Relaxed point defects in NdNi4Al (Cmmm)

Each is one defect in a periodic cell, named by the atoms that it adds and removes. Nearby atoms may have rearranged, and its site needn't be the most stable one. Unless it was free, the lattice is the bulk crystal's, which may come from another functional.

One interstitial H atom (Al2HNd2Ni8), relaxed in r2SCAN with the lattice free:
13
Lattice="-5.1678 -0.0353 0 7.7224 -4.1971 -3.9885 7.7224 -4.1971 3.9886" pbc="T T T"
Ni 1.227 -2.247 -2.062
Al 5.091 -4.343 -2.042
Ni 3.811 -2.229 -1.994
H 8.949 -6.444 -0.334
Ni 12.668 -7.137 -0.038
Ni 10.398 -5.716 -0.038
Nd 7.709 -4.295 -0.045
Ni 5.157 -2.931 -0.048
Ni 2.465 -1.527 -0.048
Nd -0.087 -0.163 -0.045
Al 5.086 -4.347 1.946
Ni 3.811 -2.229 1.894
Ni 1.227 -2.247 1.965
